Relaxed point defects in Al3O3N (R-3m)

Each is one defect in a periodic cell, named by the atoms that it adds and removes. Nearby atoms may have rearranged, and its site needn't be the most stable one. Unless it was free, the lattice is the bulk crystal's, which may come from another functional.

One N vacancy (Al36N11O36, charge +3), loosely relaxed in r2SCAN:
83
Lattice="5.6169 -6.4859 -4.6515 -2.8085 8.1074 -4.6515 5.6169 6.4859 4.6515" pbc="T T T"
O 2.809 3.099 -8.023
Al 4.38 2.532 -7.132
O 4.071 -0.76 -5.847
O 5.496 1.704 -5.844
O 1.383 3.904 -5.839
O 4.229 3.902 -5.835
Al 5.601 0.003 -5.137
Al 2.809 4.846 -5.132
Al 5.608 3.233 -4.671
Al 0.021 6.468 -4.151
Al 5.595 6.477 -4.157
Al 5.618 -3.214 -4.148
O 4.118 -2.394 -3.501
O 7.112 -2.403 -3.489
O 2.804 -0.102 -3.472
Al 2.812 1.62 -3.529
O 6.924 2.444 -3.525
O 1.321 2.482 -3.466
O 4.299 2.482 -3.489
O -0.009 4.763 -3.498
O 5.623 4.771 -3.512
O 1.471 7.355 -3.498
O 4.143 7.352 -3.493
O 2.802 9.645 -3.518
N 8.426 4.751 -3.399
O -1.532 7.368 -3.372
O 7.148 7.37 -3.371
N 0.089 9.786 -3.364
N 5.526 9.785 -3.395
N 5.603 -0.02 -3.329
N 2.808 4.869 -3.321
Al 8.42 6.28 -2.495
Al 6.846 9.019 -2.492
Al 7.017 3.994 -2.369
Al 1.446 8.933 -2.35
Al 4.169 8.934 -2.362
Al 4.239 -0.86 -2.307
Al 7.022 -0.819 -2.332
Al 5.652 1.602 -2.326
Al 1.388 4.103 -2.3
Al 4.236 4.109 -2.311
Al 2.811 6.492 -2.328
N 2.799 -1.64 -1.314
N 8.431 -1.627 -1.314
N -0.013 3.249 -1.311
N 5.629 3.25 -1.347
N 2.81 8.113 -1.335
O 5.615 -1.555 -1.154
O 4.268 0.772 -1.2
O 6.934 0.757 -1.178
O 2.813 3.323 -1.19
O 8.419 3.351 -1.187
O 1.471 5.644 -1.154
O 4.153 5.65 -1.152
O 7.157 5.736 -1.191
O 5.737 8.196 -1.188
O 1.309 10.477 -1.179
O 4.306 10.476 -1.184
O 1.346 0.778 -1.124
O 9.906 0.768 -1.113
Al 2.842 1.647 -0.486
Al 8.389 1.639 -0.542
Al 5.633 6.497 -0.47
Al 2.806 11.307 -0.546
Al 5.618 -0.008 -0.013
Al 2.815 4.882 -0.001
Al 8.416 4.874 -0.018
Al 5.625 9.716 -0.014
Al 5.614 3.249 0.464
Al 2.807 8.093 0.475
O 7.082 4.127 1.14
O 4.306 8.933 1.143
O 4.152 4.12 1.151
O 2.809 6.399 1.166
N 5.626 6.496 1.353
Al 2.86 3.28 2.309
Al 8.373 3.268 2.296
Al 6.993 5.641 2.348
Al 4.204 5.683 2.322
Al 4.211 10.481 2.299
Al 5.577 8.103 2.353
O 5.619 4.948 3.536
Al 5.616 6.483 4.647

One N vacancy (Al36N11O36, charge -3), loosely relaxed in r2SCAN:
83
Lattice="5.6169 -6.4859 -4.6515 -2.8085 8.1074 -4.6515 5.6169 6.4859 4.6515" pbc="T T T"
Al 4.121 2.393 -6.939
O 4.092 -0.799 -5.8
O 5.659 1.713 -5.8
O 1.322 3.952 -5.813
O 4.343 4.096 -5.817
Al 5.571 0.028 -5.118
Al 2.802 4.769 -5.123
Al 2.829 -1.663 -4.621
Al 5.585 3.233 -4.636
Al 2.804 8.082 -4.649
Al 2.761 1.677 -4.436
Al 5.633 -3.24 -4.173
Al 5.556 6.445 -4.241
Al 0.011 6.488 -4.17
O 7.019 7.298 -3.778
O 5.633 -4.924 -3.563
O -1.453 7.333 -3.573
O 4.164 -2.442 -3.479
O 7.108 -2.382 -3.522
O 6.969 2.469 -3.493
O -0.051 4.82 -3.48
O 5.609 4.778 -3.499
O 1.477 7.343 -3.502
O 4.117 7.327 -3.517
O 2.803 9.646 -3.498
O 2.868 -0.234 -3.412
O 4.359 2.51 -3.409
O 1.203 2.602 -3.4
N 5.623 -0.017 -3.303
N 2.775 4.867 -3.323
N 8.393 4.889 -3.308
N -0.021 9.715 -3.309
N 5.626 9.682 -3.307
Al 4.219 -0.852 -2.313
Al 1.444 -0.817 -2.325
Al 7.029 -0.819 -2.346
Al 5.593 1.616 -2.323
Al 0.005 1.655 -2.321
Al 7.014 4.026 -2.306
Al 1.372 4.076 -2.308
Al 4.207 4.062 -2.3
Al 9.794 4.084 -2.318
Al 2.836 6.468 -2.299
Al 8.293 6.56 -2.33
Al 7.029 8.743 -2.293
Al 1.381 8.911 -2.327
Al 4.184 8.927 -2.316
Al 5.63 11.305 -2.322
N 8.432 -1.614 -1.397
N 2.838 -1.681 -1.311
N 5.622 3.202 -1.313
N -0.047 3.293 -1.308
N 2.771 8.114 -1.35
O 5.627 -1.579 -1.154
O 1.345 0.773 -1.155
O 9.913 0.787 -1.201
O 4.049 5.576 -1.199
O 1.332 10.509 -1.153
O 4.252 10.537 -1.153
O 4.289 0.735 -1.132
O 6.952 0.743 -1.148
O 2.777 3.307 -1.14
O 8.448 3.282 -1.145
O 7.119 5.423 -1.104
O 1.427 5.645 -1.149
O 5.432 8.31 -1.111
Al 2.807 1.613 -0.476
Al 8.444 1.587 -0.47
Al 2.789 11.385 -0.471
Al 6.281 6.87 -0.376
Al 2.836 4.884 -0.031
Al 5.576 9.767 0.029
Al 5.631 3.263 0.478
Al 2.828 8.103 0.457
O 4.148 4.089 1.146
O 2.814 6.409 1.137
O 7.11 4.037 1.189
O 4.234 8.998 1.179
N 5.659 6.508 1.337
Al 2.814 3.24 2.304
Al 4.245 5.692 2.28
O 5.64 4.948 3.448
Al 5.619 6.489 4.635

One N vacancy (Al36N11O36, charge +1), loosely relaxed in r2SCAN:
83
Lattice="5.6169 -6.4859 -4.6515 -2.8085 8.1074 -4.6515 5.6169 6.4859 4.6515" pbc="T T T"
O 2.806 3.129 -8.073
Al 4.267 2.462 -7.019
O 4.112 -0.816 -5.818
O 5.565 1.703 -5.82
O 1.353 3.97 -5.814
O 4.26 3.965 -5.817
Al 5.62 -0.005 -5.135
Al 2.809 4.869 -5.132
Al 5.617 3.24 -4.653
Al 8.424 8.106 -4.65
Al 5.622 -3.238 -4.157
Al 2.806 1.62 -4.224
Al 0.006 6.485 -4.159
Al 5.611 6.484 -4.157
O 4.136 -2.39 -3.498
O 7.101 -2.393 -3.487
O 2.806 -0.084 -3.514
O 1.332 2.472 -3.511
O 4.282 2.473 -3.521
O 6.941 2.466 -3.507
O -0.001 4.777 -3.495
O 5.616 4.777 -3.502
O 1.479 7.343 -3.495
O 4.14 7.346 -3.493
O 2.807 9.644 -3.5
O -1.505 7.35 -3.425
O 7.118 7.353 -3.423
N 5.616 -0.008 -3.327
N 8.425 4.836 -3.338
N 2.807 4.869 -3.323
N 0.02 9.739 -3.341
N 5.597 9.743 -3.334
Al 8.422 6.422 -2.365
Al 6.968 8.949 -2.361
Al 1.402 -0.809 -2.324
Al 4.215 -0.808 -2.326
Al 7.018 -0.809 -2.322
Al 0.002 1.618 -2.322
Al 5.613 1.613 -2.334
Al 7.016 4.037 -2.342
Al 1.41 4.054 -2.323
Al 4.206 4.056 -2.33
Al 2.809 6.483 -2.323
Al 1.413 8.922 -2.34
Al 4.202 8.922 -2.336
N 2.806 -1.622 -1.327
N 8.426 -1.628 -1.321
N -0.001 3.24 -1.323
N 5.615 3.245 -1.344
N 2.808 8.108 -1.335
O 5.616 -1.541 -1.155
O 4.289 0.767 -1.164
O 6.946 0.768 -1.16
O 2.81 3.332 -1.161
O 8.422 3.338 -1.166
O 1.477 5.633 -1.154
O 4.141 5.637 -1.153
O 7.116 5.673 -1.164
O 5.663 8.191 -1.162
O 1.322 10.487 -1.165
O 4.295 10.49 -1.162
O 1.324 0.763 -1.133
O 9.904 0.764 -1.13
Al 2.817 1.627 -0.502
Al 8.414 1.629 -0.494
Al 5.612 6.483 -0.472
Al 2.807 11.335 -0.496
Al 5.617 0 -0.009
Al 2.81 4.866 -0.002
Al 8.422 4.862 0.002
Al 5.615 9.727 0.005
Al 5.61 3.243 0.472
Al 2.806 8.096 0.479
O 7.088 4.103 1.149
O 4.139 4.1 1.16
O 2.809 6.394 1.164
O 4.289 8.95 1.153
N 5.616 6.485 1.343
Al 2.822 3.247 2.317
Al 8.409 3.253 2.316
Al 4.211 5.675 2.331
Al 4.213 10.52 2.318
O 5.616 4.949 3.52

One N vacancy (Al36N11O36, charge -1), loosely relaxed in r2SCAN:
83
Lattice="5.6169 -6.4859 -4.6515 -2.8085 8.1074 -4.6515 5.6169 6.4859 4.6515" pbc="T T T"
Al 2.816 0.084 -7.053
Al 4.148 2.377 -7.055
Al 1.484 2.38 -7.02
Al 5.599 4.839 -6.989
O 4.106 -0.782 -5.823
O 5.564 1.701 -5.816
O 1.354 3.959 -5.825
O 4.264 3.959 -5.826
Al 5.583 0.02 -5.112
Al 2.808 4.797 -5.11
Al 2.806 -1.579 -4.647
Al 0.023 3.225 -4.642
Al 5.582 3.217 -4.638
Al 2.812 8.095 -4.644
Al 5.609 -3.196 -4.189
Al 0.048 6.455 -4.199
Al 5.577 6.46 -4.205
Al 2.761 1.646 -4.134
O 5.622 -4.89 -3.598
O -1.416 7.306 -3.631
O 7.04 7.308 -3.612
O 4.141 -2.386 -3.507
O 7.096 -2.387 -3.505
O 6.96 2.478 -3.493
O -0.002 4.783 -3.502
O 5.612 4.779 -3.5
O 1.49 7.334 -3.491
O 4.133 7.335 -3.496
O 2.813 9.642 -3.487
O 2.811 -0.156 -3.401
O 1.237 2.527 -3.374
O 4.362 2.509 -3.386
N 5.623 -0.005 -3.298
N 2.807 4.869 -3.295
N 8.421 4.888 -3.332
N -0.01 9.71 -3.323
N 5.639 9.713 -3.323
Al 2.828 -3.265 -2.342
Al 1.415 -0.823 -2.317
Al 4.211 -0.826 -2.317
Al 7.018 -0.823 -2.325
Al 5.625 1.632 -2.303
Al 1.383 4.066 -2.303
Al 4.223 4.052 -2.302
Al 7.028 4.079 -2.329
Al 9.813 4.082 -2.34
Al 2.814 6.488 -2.314
Al 1.393 8.911 -2.326
Al 4.23 8.913 -2.328
N 8.409 -1.649 -1.357
N 2.833 -1.672 -1.337
N -0.046 3.291 -1.324
N 5.649 3.266 -1.303
N 2.807 8.11 -1.331
O 1.324 0.769 -1.168
O 9.892 0.768 -1.179
O 8.423 3.352 -1.156
O 7.121 5.683 -1.176
O 5.651 8.192 -1.176
O 1.316 10.48 -1.154
O 4.294 10.479 -1.158
O 5.624 -1.567 -1.139
O 4.296 0.759 -1.13
O 6.953 0.761 -1.143
O 2.805 3.335 -1.132
O 4.148 5.646 -1.14
O 1.467 5.65 -1.139
Al 2.8 1.613 -0.483
Al 8.433 1.636 -0.482
Al 5.659 6.51 -0.465
Al 2.808 11.343 -0.491
Al 2.812 4.872 0.005
Al 5.625 3.244 0.497
Al 2.806 8.106 0.482
O 4.134 4.084 1.156
O 7.099 4.083 1.157
O 2.806 6.4 1.155
O 4.264 8.969 1.151
N 5.611 6.482 1.342
Al 4.209 5.664 2.318
Al 5.596 8.123 2.341
O 5.611 4.934 3.466
Al 5.614 6.483 4.631

One N vacancy (Al36N11O36, charge +2, atomic moments summing to 0.4 μB), loosely relaxed in r2SCAN:
83
Lattice="5.6169 -6.4859 -4.6515 -2.8085 8.1074 -4.6515 5.6169 6.4859 4.6515" pbc="T T T"
O 2.807 3.111 -8.041
Al 4.335 2.504 -7.084
O 4.091 -0.788 -5.831
O 5.529 1.704 -5.834
O 1.368 3.936 -5.826
O 4.244 3.933 -5.827
Al 5.613 -0.003 -5.136
Al 2.809 4.862 -5.133
Al 5.612 3.236 -4.661
Al 0.013 6.477 -4.151
Al 5.602 6.479 -4.155
Al 5.62 -3.226 -4.149
Al 2.807 1.62 -3.992
O 4.126 -2.393 -3.497
O 7.106 -2.399 -3.484
O 2.805 -0.088 -3.488
O 1.33 2.476 -3.485
O 4.285 2.475 -3.5
O 6.93 2.455 -3.515
O -0.006 4.769 -3.494
O 5.62 4.772 -3.507
O 1.474 7.348 -3.492
O 4.143 7.35 -3.492
O 2.807 9.646 -3.504
N 8.424 4.79 -3.367
O -1.521 7.359 -3.39
O 7.135 7.361 -3.389
N 0.055 9.764 -3.362
N 5.56 9.765 -3.365
N 5.61 -0.014 -3.328
N 2.808 4.869 -3.322
Al 7.014 4.011 -2.353
Al 8.422 6.339 -2.433
Al 6.897 8.99 -2.431
Al 4.225 -0.827 -2.314
Al 7.021 -0.815 -2.326
Al 5.625 1.606 -2.328
Al 1.404 4.074 -2.308
Al 4.217 4.078 -2.318
Al 2.81 6.489 -2.324
Al 1.429 8.928 -2.346
Al 4.184 8.929 -2.347
N 2.802 -1.63 -1.316
N 8.43 -1.628 -1.314
N -0.006 3.243 -1.313
N 5.62 3.246 -1.342
N 2.808 8.113 -1.332
O 5.616 -1.547 -1.156
O 4.29 0.763 -1.172
O 6.94 0.762 -1.17
O 2.812 3.34 -1.167
O 8.42 3.345 -1.174
O 1.475 5.638 -1.155
O 4.146 5.644 -1.154
O 7.137 5.706 -1.177
O 5.703 8.194 -1.174
O 1.315 10.481 -1.172
O 4.301 10.483 -1.172
O 1.329 0.767 -1.12
O 9.905 0.765 -1.119
Al 2.832 1.638 -0.512
Al 8.4 1.633 -0.52
Al 5.618 6.488 -0.471
Al 2.806 11.32 -0.521
Al 5.617 -0.003 -0.009
Al 2.813 4.873 0.001
Al 8.419 4.868 -0.004
Al 5.619 9.722 -0.001
Al 5.612 3.246 0.471
Al 2.806 8.096 0.48
O 7.085 4.117 1.146
O 4.147 4.11 1.159
O 2.809 6.397 1.166
O 4.299 8.941 1.151
N 5.622 6.491 1.348
Al 2.843 3.263 2.312
Al 8.39 3.263 2.309
Al 4.208 5.679 2.327
Al 7.009 5.666 2.341
Al 5.606 8.102 2.344
Al 4.213 10.497 2.311
O 5.617 4.949 3.53
Al 5.615 6.483 4.65

One N vacancy (Al36N11O36, charge -2, atomic moments summing to 0.5 μB), loosely relaxed in r2SCAN:
83
Lattice="5.6169 -6.4859 -4.6515 -2.8085 8.1074 -4.6515 5.6169 6.4859 4.6515" pbc="T T T"
Al 4.15 2.397 -6.981
O 4.103 -0.798 -5.806
O 5.625 1.707 -5.809
O 1.351 3.952 -5.81
O 4.298 4.038 -5.82
Al 5.591 0.02 -5.12
Al 2.808 4.817 -5.12
Al 2.821 -1.646 -4.642
Al 5.571 3.221 -4.64
Al 2.805 8.094 -4.65
Al 2.659 1.561 -4.346
Al 5.629 -3.23 -4.175
Al 0.017 6.48 -4.175
Al 5.575 6.457 -4.198
O 5.616 -4.927 -3.556
O -1.459 7.32 -3.567
O 7.046 7.311 -3.604
O 4.154 -2.42 -3.491
O 7.107 -2.382 -3.506
O 6.955 2.464 -3.503
O -0.029 4.802 -3.491
O 5.607 4.77 -3.508
O 1.477 7.345 -3.502
O 4.124 7.34 -3.511
O 2.802 9.652 -3.502
O 2.865 -0.19 -3.419
O 4.31 2.484 -3.446
O 1.25 2.578 -3.408
N 5.625 -0.016 -3.308
N 2.788 4.876 -3.319
N 8.412 4.875 -3.325
N -0.018 9.718 -3.315
N 5.625 9.711 -3.323
Al 1.433 -0.816 -2.314
Al 4.222 -0.84 -2.316
Al 7.03 -0.813 -2.335
Al 0.005 1.646 -2.313
Al 5.582 1.616 -2.334
Al 7.016 4.025 -2.332
Al 1.387 4.076 -2.308
Al 4.207 4.064 -2.306
Al 9.806 4.07 -2.333
Al 2.846 6.476 -2.296
Al 8.369 6.538 -2.332
Al 7.04 8.827 -2.312
Al 1.383 8.911 -2.329
Al 4.188 8.936 -2.332
Al 5.625 11.322 -2.333
N 8.428 -1.621 -1.357
N 2.834 -1.671 -1.321
N 5.618 3.21 -1.328
N -0.038 3.283 -1.316
N 2.779 8.119 -1.347
O 5.625 -1.564 -1.153
O 6.949 0.749 -1.151
O 9.905 0.77 -1.166
O 8.444 3.297 -1.16
O 7.125 5.473 -1.175
O 4.087 5.6 -1.183
O 5.483 8.295 -1.175
O 1.315 10.499 -1.156
O 4.266 10.53 -1.162
O 4.286 0.743 -1.137
O 1.341 0.77 -1.149
O 2.787 3.32 -1.139
O 1.446 5.644 -1.146
Al 2.81 1.62 -0.479
Al 8.431 1.605 -0.48
Al 2.79 11.361 -0.482
Al 6.169 6.806 -0.372
Al 2.846 4.888 -0.021
Al 5.595 9.751 0.014
Al 5.622 3.264 0.47
Al 2.821 8.1 0.461
O 4.144 4.089 1.158
O 7.105 4.067 1.167
O 2.813 6.407 1.154
O 4.258 8.979 1.164
N 5.636 6.494 1.363
Al 2.805 3.238 2.313
Al 4.229 5.681 2.304
O 5.621 4.947 3.482
Al 5.616 6.485 4.642

One N vacancy (Al36N11O36, charge -4, atomic moments summing to 0.5 μB), loosely relaxed in r2SCAN:
83
Lattice="5.6169 -6.4859 -4.6515 -2.8085 8.1074 -4.6515 5.6169 6.4859 4.6515" pbc="T T T"
Al 2.803 1.624 -9.28
O 2.827 3.17 -8.166
Al 4.24 2.425 -6.959
Al 2.854 0.032 -6.877
Al 1.431 2.449 -6.877
O 4.129 -1.036 -5.774
O 5.796 1.791 -5.817
O 1.135 4.099 -5.798
O 4.477 4.145 -5.818
Al 5.409 0.112 -5.139
Al 2.796 4.408 -5.114
Al 2.967 1.729 -4.946
Al 5.676 3.281 -4.652
Al 2.801 8.036 -4.685
Al 0.023 6.472 -4.163
Al 5.61 6.485 -4.184
Al 5.621 -3.236 -4.15
O 4.14 -2.476 -3.453
O 7.109 -2.381 -3.503
O 4.398 2.542 -3.512
O 6.988 2.492 -3.495
O -0.091 4.818 -3.456
O 5.644 4.811 -3.485
O -1.444 7.348 -3.549
O 1.483 7.341 -3.513
O 4.13 7.324 -3.523
O 7.084 7.346 -3.523
O 2.811 9.63 -3.525
O 2.813 -0.317 -3.426
O 1.1 2.591 -3.423
N 5.606 -0.013 -3.32
N 2.744 4.839 -3.343
N 8.405 4.895 -3.287
N 0.028 9.746 -3.335
N 5.614 9.696 -3.309
Al 5.567 1.62 -2.365
Al 1.443 8.935 -2.35
Al 4.199 -0.866 -2.32
Al 1.435 -0.798 -2.302
Al 6.996 -0.834 -2.324
Al 0.007 1.65 -2.302
Al 1.338 4.05 -2.321
Al 9.784 4.018 -2.298
Al 4.172 4.053 -2.33
Al 6.995 4.057 -2.296
Al 2.799 6.437 -2.313
Al 4.211 8.882 -2.329
Al 5.556 11.335 -2.305
N 8.466 -1.567 -1.355
N 2.81 8.096 -1.367
N 2.777 -1.644 -1.294
N -0.051 3.229 -1.283
N 5.588 3.205 -1.337
O 5.617 -1.568 -1.186
O 4.273 0.743 -1.157
O 6.936 0.749 -1.159
O 9.904 0.769 -1.154
O 2.748 3.293 -1.153
O 3.985 5.542 -1.216
O 1.364 5.655 -1.161
O 1.399 10.549 -1.176
O 4.213 10.515 -1.151
O 1.326 0.771 -1.129
O 8.393 3.253 -1.143
O 7.112 5.472 -1.1
O 5.494 8.281 -1.127
Al 2.805 1.611 -0.501
Al 8.415 1.576 -0.468
Al 2.81 11.401 -0.446
Al 6.412 6.947 -0.276
Al 2.777 4.894 -0.05
Al 8.432 4.779 0.043
Al 5.53 9.771 0.034
Al 2.805 8.085 0.439
Al 5.597 3.25 0.458
O 4.14 4.109 1.145
O 2.803 6.405 1.139
O 7.06 4.011 1.194
O 4.19 8.977 1.185
N 5.664 6.519 1.356
Al 2.859 3.277 2.313
Al 4.235 5.713 2.273
O 5.612 4.973 3.501

One Al vacancy (Al35N12O36, charge -2, atomic moments summing to 0.7 μB), loosely relaxed in r2SCAN:
83
Lattice="5.6169 -6.4859 -4.6515 -2.8085 8.1074 -4.6515 5.6169 6.4859 4.6515" pbc="T T T"
O 2.811 3.305 -7.967
Al 4.189 2.402 -7.116
N 2.81 1.637 -5.961
O 4.122 -0.859 -5.806
O 5.634 1.713 -5.791
O 1.316 4.001 -5.798
O 4.298 4 -5.792
Al 5.601 0.002 -5.154
Al 2.804 4.846 -5.157
Al 2.798 -1.602 -4.651
Al 0.012 3.221 -4.651
Al 5.607 3.227 -4.664
Al 5.616 -3.247 -4.129
Al 2.795 1.611 -4.133
Al 0.002 6.48 -4.144
Al 5.618 6.479 -4.147
O 4.128 -2.374 -3.492
O 7.109 -2.371 -3.495
O 2.825 -0.093 -3.507
O 1.326 2.481 -3.5
O 4.284 2.466 -3.48
O 6.946 2.466 -3.482
O 5.607 4.749 -3.493
O 0.012 4.757 -3.487
O 1.503 7.34 -3.496
O 4.117 7.337 -3.499
O 2.809 9.648 -3.485
N 8.426 4.834 -3.354
N 5.615 0 -3.332
N 2.81 4.858 -3.333
O -1.337 7.257 -3.329
O 6.958 7.251 -3.329
N 0.024 9.738 -3.339
N 5.595 9.735 -3.341
Al 8.431 6.52 -2.488
Al 7.046 8.886 -2.469
Al 2.809 -3.244 -2.327
Al 4.207 -0.808 -2.334
Al 7.027 -0.805 -2.334
Al 5.622 1.615 -2.319
Al 1.405 4.042 -2.327
Al 4.212 4.054 -2.325
Al 7.023 4.064 -2.326
Al 2.806 6.485 -2.331
Al 1.399 8.912 -2.317
Al 4.22 8.914 -2.318
Al 1.379 -0.784 -2.187
Al -0.005 1.583 -2.171
N 2.833 -1.63 -1.311
N 8.402 -1.633 -1.315
O 9.764 0.847 -1.324
O 1.468 0.853 -1.325
N 5.616 3.247 -1.322
N 0.001 3.27 -1.299
N 2.811 8.104 -1.323
O 5.618 -1.545 -1.167
O 4.308 0.768 -1.153
O 6.927 0.766 -1.155
O 8.416 3.35 -1.165
O 2.819 3.354 -1.159
O 1.478 5.639 -1.169
O 4.146 5.641 -1.17
O 7.104 5.627 -1.153
O 1.319 10.476 -1.157
O 4.301 10.479 -1.161
O 5.605 8.199 -1.147
Al 2.807 1.625 -0.505
Al 8.427 1.627 -0.508
Al 5.633 6.495 -0.514
Al 2.812 11.351 -0.523
Al 5.618 -0.001 -0.002
Al 2.821 4.878 0.009
Al 5.622 3.259 0.504
Al 2.824 8.101 0.5
O 4.126 4.102 1.139
O 7.111 4.101 1.144
O 2.791 6.39 1.138
O 4.302 8.964 1.152
N 5.617 6.47 1.311
Al 2.81 3.241 2.325
Al 4.214 10.537 2.324
Al 4.241 5.701 2.461
O 5.617 4.798 3.317

One interstitial O atom (Al36N12O37, charge -2), loosely relaxed in r2SCAN:
85
Lattice="5.6169 -6.4859 -4.6515 -2.8085 8.1074 -4.6515 5.6169 6.4859 4.6515" pbc="T T T"
O 2.793 3.147 -8.113
Al 4.185 2.434 -6.958
Al 4.207 -2.439 -6.938
Al 2.799 0.011 -6.943
N 2.781 1.631 -5.962
O 4.164 -0.809 -5.769
O 5.563 1.718 -5.782
O 1.295 3.985 -5.784
O 4.238 4.04 -5.799
O 2.701 6.517 -5.708
Al 5.65 0.022 -5.081
Al 2.756 4.857 -5.09
Al 2.826 -1.596 -4.616
Al 5.517 3.312 -4.649
Al 8.419 8.087 -4.631
Al 2.642 8.003 -4.538
Al 5.616 -3.253 -4.14
Al 2.808 1.626 -4.141
Al -0.037 6.463 -4.14
Al 5.555 6.537 -4.145
O 6.828 2.699 -3.657
O 7.111 -2.467 -3.513
O 4.161 -2.37 -3.452
O 2.841 -0.083 -3.466
O 1.326 2.466 -3.475
O 4.239 2.516 -3.5
O -0.009 4.771 -3.474
O 5.561 4.85 -3.472
O -1.505 7.337 -3.477
O 7.074 7.333 -3.469
O 1.401 7.301 -3.381
O 4.084 7.286 -3.36
O 2.737 9.63 -3.363
N 5.694 0.038 -3.252
N 2.778 4.849 -3.279
N 8.443 4.892 -3.298
N -0.029 9.709 -3.279
N 5.589 9.722 -3.34
Al 8.383 -3.221 -2.326
Al 1.422 -0.818 -2.296
Al 4.264 -0.806 -2.257
Al 7.221 -0.505 -2.269
O 7.956 1.356 -2.304
Al 5.921 1.638 -2.262
Al 1.387 4.038 -2.31
Al 4.213 4.014 -2.321
Al 7.02 4.092 -2.343
Al 4.168 8.899 -2.296
Al 6.985 8.912 -2.328
Al 5.607 11.335 -2.322
Al 2.801 6.456 -2.22
Al 1.372 8.93 -2.223
N 2.794 -1.646 -1.305
N 8.426 -1.575 -1.321
N 0.001 3.232 -1.304
N 5.663 3.227 -1.312
O 2.82 3.275 -1.151
O 4.161 5.559 -1.162
N 2.771 8.09 -1.218
O 1.273 10.555 -1.161
O 1.337 0.746 -1.13
O 4.211 0.71 -1.077
O 10 0.726 -1.093
O 8.458 3.444 -1.082
O 1.461 5.588 -1.131
O 7.094 5.659 -1.136
O 5.596 8.178 -1.145
O 4.266 10.484 -1.139
O 6.723 0.636 -0.759
Al 8.369 1.594 -0.592
Al 5.589 6.469 -0.468
Al 2.778 11.327 -0.464
Al 2.796 1.586 -0.44
Al 2.813 4.743 0.002
Al 5.598 9.712 0.017
Al 5.646 3.176 0.515
Al 2.771 8.092 0.655
O 2.944 6.19 0.995
O 4.176 4.013 1.177
O 7.102 4.096 1.181
O 4.34 8.988 1.16
N 5.655 6.477 1.346
Al 4.253 5.637 2.3
Al 5.604 8.094 2.358
O 5.625 4.92 3.508

One interstitial O atom (Al36N12O37, charge -1, atomic moments summing to 0.9 μB), loosely relaxed in r2SCAN:
85
Lattice="5.6169 -6.4859 -4.6515 -2.8085 8.1074 -4.6515 5.6169 6.4859 4.6515" pbc="T T T"
Al 2.819 1.587 -9.273
O 2.801 3.14 -8.113
Al 2.798 -0.007 -6.94
Al 4.199 2.424 -6.943
Al 5.596 4.852 -6.95
N 2.795 1.624 -5.959
O 4.14 -0.816 -5.773
O 5.595 1.706 -5.774
O 1.323 4.006 -5.8
O 4.269 4.008 -5.769
O 2.765 6.541 -5.766
Al 5.624 0.003 -5.096
Al 2.789 4.857 -5.1
Al 0.036 3.261 -4.655
Al 2.796 -1.563 -4.604
Al 5.577 3.26 -4.618
Al 2.742 8.07 -4.581
Al 5.582 -3.265 -4.142
Al 2.803 1.624 -4.145
Al -0.013 6.478 -4.136
Al 5.593 6.499 -4.135
O 4.134 -2.377 -3.451
O 7.065 -2.446 -3.465
O 2.799 -0.075 -3.46
O 1.355 2.48 -3.47
O 4.256 2.479 -3.459
O 6.843 2.532 -3.512
O 0.012 4.793 -3.472
O 5.584 4.799 -3.459
O -1.492 7.329 -3.468
O 7.091 7.318 -3.463
O 1.453 7.327 -3.437
O 4.111 7.315 -3.428
O 2.773 9.63 -3.419
N 5.615 0.002 -3.277
N 8.415 4.849 -3.286
N 2.792 4.857 -3.288
N -0.017 9.708 -3.281
N 5.599 9.727 -3.328
Al 4.206 -0.826 -2.28
Al 7.019 -0.799 -2.288
Al 5.598 1.611 -2.268
O 8.41 1.608 -2.292
Al 1.38 4.049 -2.307
Al 4.202 4.048 -2.301
Al 9.807 4.03 -2.3
Al 7.004 4.065 -2.277
Al 2.8 6.47 -2.26
Al 1.391 8.915 -2.256
Al 4.196 8.909 -2.294
Al 7.003 8.905 -2.331
N 2.795 -1.632 -1.296
N 8.405 -1.624 -1.302
N -0.028 3.223 -1.309
N 5.605 3.234 -1.289
N 2.796 8.093 -1.256
O 5.622 8.188 -1.166
O 4.285 10.501 -1.158
O 1.332 0.744 -1.129
O 4.233 0.745 -1.118
O 9.98 0.695 -1.075
O 2.789 3.301 -1.129
O 1.454 5.6 -1.137
O 4.132 5.598 -1.14
O 7.07 5.674 -1.129
O 1.304 10.5 -1.122
O 6.784 0.693 -0.999
O 8.392 3.481 -1.022
Al 8.379 1.629 -0.526
Al 5.585 6.493 -0.463
Al 2.803 11.32 -0.453
Al 2.785 1.601 -0.443
Al 2.791 4.786 0.018
Al 5.618 3.216 0.528
Al 2.824 8.08 0.593
O 2.81 6.227 1.083
O 4.416 9.02 1.065
O 4.135 4.038 1.194
O 7.071 4.112 1.202
N 5.599 6.479 1.354
Al 8.403 3.243 2.325
Al 4.202 5.644 2.341
Al 5.604 8.101 2.334
Al 7.005 5.663 2.362
O 5.621 4.913 3.522
